Relaxed structures from a DFT study of these cases:
- a top Cu atom (originally bonded to 3 O) carrying 2 hfac (the surface has 2 H on its O atoms) on bare CuO(111)
- the etch reaction CuO(s) + 2 Hhfac(g) → Cu(hfac)2(g) + H2O(g) of bulk CuO (P21/c)
- a top Cu atom (originally bonded to 3 O) carrying 1 hfac (the surface has 1 H on its O atoms) on bare CuO(111)
- the reaction Cu(hfac)* + Hhfac(g) → Cu(hfac)2* + H* (on O) at a top Cu atom (originally bonded to 3 O) on bare CuO(111)
- the reaction Cu(hfac)2* + 2 H* (on O) → Cu vacancy holding 2 H + Cu(hfac)2(g) at a top Cu atom (originally bonded to 3 O) on bare CuO(111)
- the reaction Cu* + 2 Hhfac(g) → Cu vacancy holding 2 H + Cu(hfac)2(g) at a top Cu atom (originally bonded to 3 O) on bare CuO(111)

They can include metastable forms and reference structures, such as a clean host or a free molecule. Learned potentials proposed many of the starting structures, and made any amorphous part.

A slab (C10Cu64F12H4O68), relaxed in r2SCAN+rVV10 with the first 32 atoms held:
158
Lattice="11.4928 0 0 -4.6043 12.0532 0 0 0 27.5" pbc="T T F"
O -0.957 4.084 6
O 1.908 4.104 6.036
O 4.789 4.084 6
O 7.654 4.104 6.036
O -3.258 10.11 6.002
O -0.391 10.13 6.024
O 2.489 10.11 6.002
O 5.355 10.13 6.024
Cu 0.477 5.282 6.406
Cu 3.379 5.284 6.414
Cu 6.224 5.282 6.406
Cu 9.125 5.284 6.414
Cu -1.823 11.306 6.404
Cu 1.077 11.31 6.412
Cu 3.924 11.306 6.404
Cu 6.823 11.31 6.412
Cu 1.653 2.388 6.542
Cu 4.533 2.367 6.522
Cu 7.399 2.388 6.542
Cu 10.28 2.367 6.522
Cu -0.644 8.418 6.542
Cu 2.236 8.392 6.523
Cu 5.103 8.418 6.542
Cu 7.982 8.392 6.523
O 1.373 0.529 6.86
O 4.236 0.52 6.859
O 7.12 0.529 6.86
O 9.982 0.52 6.859
O 1.934 6.548 6.859
O 7.68 6.548 6.859
O -0.93 6.558 6.861
O 4.816 6.558 6.861
O 4.6 2.552 8.449
O 10.354 2.589 8.438
O 2.281 8.617 8.44
O 8.025 8.619 8.433
O 7.459 2.549 8.464
O 1.7 2.563 8.463
O -0.618 8.584 8.468
O 5.129 8.593 8.464
Cu 1.426 0.712 8.819
Cu 4.297 0.706 8.838
Cu 7.178 0.701 8.83
Cu 10.044 0.754 8.818
Cu 4.851 6.746 8.82
Cu -0.896 6.751 8.84
Cu 1.972 6.793 8.818
Cu 7.73 6.784 8.803
Cu 0.293 3.794 8.892
Cu 3.143 3.758 8.86
Cu 6.037 3.767 8.88
Cu 8.89 3.765 8.868
Cu -2.032 9.798 8.916
Cu 0.817 9.776 8.905
Cu 3.719 9.813 8.903
Cu 6.564 9.799 8.87
O 4.582 4.937 9.34
O 1.735 4.982 9.338
O 7.467 4.965 9.323
O -1.167 4.951 9.372
O -0.601 10.945 9.446
O -3.487 10.967 9.367
O 2.256 10.954 9.394
O 5.151 11.002 9.359
O 1.521 1.029 10.728
O 7.294 1.023 10.738
O 4.896 7.064 10.74
O 7.774 7.053 10.728
O 4.387 0.956 10.772
O 10.123 1.017 10.755
O -0.838 7.099 10.774
O 1.989 7.072 10.771
Cu 0.07 2.195 11.22
Cu 2.973 2.184 11.221
Cu 5.82 2.166 11.225
Cu 7.498 5.213 11.234
Cu 6.35 8.241 11.244
Cu 8.721 2.232 11.265
Cu 1.789 5.236 11.26
Cu 4.652 5.244 11.252
Cu -1.088 5.265 11.28
Cu -2.297 8.225 11.316
Cu 3.439 8.23 11.26
Cu 5.24 11.25 11.294
Cu -3.385 11.286 11.275
Cu 2.349 11.278 11.293
Cu 0.584 8.25 11.375
Cu -0.522 11.195 11.382
O 1.525 3.394 11.643
O 4.398 3.392 11.639
O -1.299 3.42 11.725
O 7.224 3.381 11.709
O 4.89 9.417 11.7
O 7.774 9.452 11.719
O 2.03 9.434 11.842
O -0.873 9.356 12.053
O 7.556 5.51 13.109
O 4.718 5.429 13.211
O -1.068 5.533 13.213
O 1.869 5.479 13.213
O -3.257 11.53 13.193
O 5.36 11.464 13.227
O 2.448 11.582 13.199
O -0.358 11.608 13.255
Cu 1.58 3.628 13.558
Cu 4.479 3.587 13.563
Cu 6.143 6.713 13.637
Cu 5.008 9.638 13.621
Cu -3.539 9.659 13.619
Cu -0.072 0.705 13.665
Cu 8.529 0.706 13.65
Cu 2.772 0.761 13.686
Cu 5.681 0.786 13.699
Cu 10.044 3.641 13.669
Cu 7.467 3.665 13.656
Cu 0.41 6.612 13.748
Cu -2.518 6.678 13.672
Cu 3.349 6.675 13.692
Cu 2.251 9.766 13.733
Cu -0.647 9.819 13.916
O 7.601 7.869 14.03
O 9.984 1.817 14.059
O 1.341 1.929 14.083
O 7.133 1.894 14.133
O 4.74 7.88 14.109
O 4.26 1.912 14.177
O 1.875 7.89 14.267
O -0.956 7.768 14.772
O 8.755 4.06 15.088
H 1.912 7.967 15.233
O -2.909 9.876 15.441
O 3.091 10.166 15.486
H 8.769 3.28 15.659
O 0.186 10.173 15.657
F 0.134 5.546 16
C -1.154 7.56 16.051
F 5.216 11.625 16.091
F 2.86 0.121 16.221
C 2.892 11.148 16.25
C -3.029 9.116 16.424
C 0.432 11.187 16.367
F 6.128 9.135 16.656
C 1.685 11.711 16.664
C -0.165 6.628 16.751
C -2.147 8.092 16.825
C 4.158 11.751 16.893
F 1.008 7.284 16.956
C -0.772 11.839 17.078
F 8.618 0.999 17.182
H 6.339 0.523 17.305
C 7.256 9.405 17.33
F 7.243 10.691 17.689
F 4.158 0.879 17.77
H -2.255 7.712 17.828
F -0.589 6.196 17.929
F -1.291 10.947 17.948
F 4.42 11.106 18.043
F 7.251 8.664 18.448

A slab (C10Cu64F12H4O68), relaxed in r2SCAN+rVV10 with the first 32 atoms held:
158
Lattice="11.4928 0 0 -4.6043 12.0532 0 0 0 27.5" pbc="T T F"
O -0.957 4.084 6
O 1.908 4.104 6.036
O 4.789 4.084 6
O 7.654 4.104 6.036
O -3.258 10.11 6.002
O -0.391 10.13 6.024
O 2.489 10.11 6.002
O 5.355 10.13 6.024
Cu 0.477 5.282 6.406
Cu 3.379 5.284 6.414
Cu 6.224 5.282 6.406
Cu 9.125 5.284 6.414
Cu -1.823 11.306 6.404
Cu 1.077 11.31 6.412
Cu 3.924 11.306 6.404
Cu 6.823 11.31 6.412
Cu 1.653 2.388 6.542
Cu 4.533 2.367 6.522
Cu 7.399 2.388 6.542
Cu 10.28 2.367 6.522
Cu -0.644 8.418 6.542
Cu 2.236 8.392 6.523
Cu 5.103 8.418 6.542
Cu 7.982 8.392 6.523
O 1.373 0.529 6.86
O 4.236 0.52 6.859
O 7.12 0.529 6.86
O 9.982 0.52 6.859
O 1.934 6.548 6.859
O 7.68 6.548 6.859
O -0.93 6.558 6.861
O 4.816 6.558 6.861
O 4.598 2.552 8.449
O 10.351 2.589 8.438
O 2.279 8.617 8.44
O 8.023 8.62 8.433
O 7.456 2.549 8.464
O 1.698 2.563 8.463
O -0.62 8.585 8.467
O 5.126 8.593 8.464
Cu 1.424 0.713 8.819
Cu 4.295 0.706 8.838
Cu 7.176 0.702 8.83
Cu 10.042 0.755 8.818
Cu 4.849 6.746 8.82
Cu -0.898 6.752 8.84
Cu 1.97 6.793 8.818
Cu 7.728 6.784 8.803
Cu 0.291 3.794 8.892
Cu 3.14 3.758 8.86
Cu 6.035 3.767 8.88
Cu 8.887 3.765 8.868
Cu -2.035 9.799 8.916
Cu 0.815 9.777 8.905
Cu 3.717 9.813 8.903
Cu 6.562 9.799 8.87
O 4.58 4.937 9.339
O 1.733 4.982 9.338
O 7.464 4.965 9.323
O -1.169 4.951 9.372
O -0.603 10.946 9.446
O -3.489 10.968 9.367
O 2.254 10.954 9.394
O 5.149 11.002 9.359
O 1.518 1.03 10.728
O 7.291 1.023 10.738
O 4.893 7.064 10.74
O 7.771 7.053 10.729
O 4.383 0.957 10.771
O 10.12 1.017 10.755
O -0.841 7.099 10.774
O 1.986 7.072 10.771
Cu 0.067 2.195 11.221
Cu 2.97 2.185 11.221
Cu 5.816 2.166 11.225
Cu 7.495 5.213 11.234
Cu 6.348 8.241 11.243
Cu 8.717 2.232 11.265
Cu 1.786 5.236 11.26
Cu 4.649 5.244 11.251
Cu -1.091 5.266 11.28
Cu -2.3 8.226 11.317
Cu 3.437 8.23 11.26
Cu -3.388 11.287 11.275
Cu 2.347 11.278 11.293
Cu 5.237 11.25 11.294
Cu 0.582 8.25 11.375
Cu -0.525 11.195 11.382
O 1.522 3.394 11.643
O 4.394 3.392 11.639
O -1.302 3.42 11.725
O 7.221 3.381 11.709
O 4.887 9.417 11.699
O 7.771 9.452 11.719
O 2.027 9.435 11.842
O -0.876 9.356 12.053
O 7.553 5.51 13.109
O 4.714 5.429 13.211
O -1.072 5.533 13.214
O 1.865 5.48 13.214
O -3.26 11.531 13.193
O 5.357 11.464 13.228
O 2.444 11.582 13.199
O -0.361 11.609 13.254
Cu 1.577 3.629 13.558
Cu 4.475 3.587 13.563
Cu 6.139 6.713 13.636
Cu 5.005 9.638 13.621
Cu -3.542 9.659 13.62
Cu -0.075 0.705 13.665
Cu 8.526 0.706 13.65
Cu 2.769 0.761 13.686
Cu 5.678 0.786 13.699
Cu 10.04 3.642 13.67
Cu 7.463 3.665 13.656
Cu 0.406 6.613 13.749
Cu -2.522 6.679 13.672
Cu 3.346 6.675 13.692
Cu 2.248 9.767 13.733
Cu -0.649 9.82 13.916
O 7.596 7.87 14.029
O 9.981 1.818 14.059
O 1.337 1.93 14.083
O 7.13 1.894 14.134
O 4.736 7.881 14.108
O 4.257 1.912 14.177
O 1.872 7.89 14.268
O -0.96 7.769 14.772
O 8.752 4.06 15.088
H 1.91 7.968 15.233
O -2.917 9.876 15.442
O 3.085 10.167 15.488
H 8.766 3.279 15.659
O 0.179 10.174 15.657
F 0.137 5.552 16.002
C -1.158 7.562 16.051
F 5.209 11.626 16.092
F 2.853 0.122 16.22
C 2.885 11.149 16.251
C -3.036 9.115 16.424
C 0.425 11.188 16.367
F 6.12 9.135 16.651
C 1.678 11.713 16.664
C -0.167 6.633 16.752
C -2.153 8.092 16.824
C 4.151 11.752 16.894
F 1.004 7.292 16.959
C -0.78 11.84 17.078
F 8.61 1.001 17.183
H 6.331 0.525 17.305
C 7.248 9.401 17.329
F 7.235 10.684 17.696
F 4.15 0.881 17.769
H -2.261 7.711 17.827
F -0.592 6.2 17.93
F -1.298 10.948 17.948
F 4.413 11.108 18.044
F 7.239 8.653 18.443
